Cubic Ba2BiO6 from first principles

This crystal was modelled from Ba2IrO6 (Fm-3m; itself a constructed crystal) by replacing Ir by Bi.

How was it computed?
The geometry is from r2SCAN (VASP, 520 eV cutoff) under symmetry constraints. Values from PBEsol (VASP) and the machine-learned potential MACE-MPA-0 follow a separate relaxation.

Computing times, on virtual CPUs of a shared AMD EPYC server
Method | k-points | One run
r2SCAN (VASP) | 8×8×8 | not given
r2SCAN (GPAW) | 8×8×8 | 6.1 min on 8 CPUs
PBEsol (VASP) | 8×8×8 | not given
r2SCAN+rVV10 (VASP) | 8×8×8 | not given
MACE-MPA-0 | n/a | under 1 s on 1 CPU
One run is the wall time to compute the 9-atom cell from scratch, at fixed geometry with those k-points, plus any analysis of its bands, orbitals and charges, which differs between methods.

A machine-learned potential finds that this structure, once disturbed, distorts and gains at least 87 meV per atom. The density of states is a broadened average over interpolated bands, and can be 20% or more from the value at the Fermi level itself. A review of the runs doubts the density of states, as a missing or small moment may come from starting with too little spin, or none.

What does the calculation predict?
Property | r2SCAN | PBEsol | MACE-MPA-0
Formation energy (eV/atom) | −1.328 | −1.281 | −1.339
Volume per atom (Å³) | 16.35 | 15.85 | 17.70
Bulk modulus (GPa) | n/a | 52 | n/a
Density of states at E_F (states/eV per atom) | 1.32 | 1.35 | n/a
Shear modulus (GPa) | n/a | 7 | n/a
Debye temperature from elasticity (K) | n/a | 137 | n/a
Highest phonon at Γ (cm⁻¹) | n/a | 526 | 504

It has no band gap in r2SCAN, and the states at the Fermi level are mainly O p.

What is known of its stability?
At 0 K, PBEsol finds no imaginary vibration at the zone centre, though MACE-MPA-0 finds it unstable, with imaginary vibration at the zone centre (down to 132i cm⁻¹).

Where are the atoms?
The crystal is cubic (Fm-3m). Its primitive cell in extended XYZ format, in Å:
9
Lattice="0 4.1906 4.1906 4.1906 0 4.1906 4.1906 4.1906 0" pbc="T T T"
O 2.064 4.191 4.191
O 6.318 4.191 4.191
O 4.191 2.064 4.191
O 4.191 6.318 4.191
O 4.191 4.191 2.064
O 4.191 4.191 6.318
Ba 2.095 2.095 2.095
Ba 6.286 6.286 6.286
Bi 0 0 0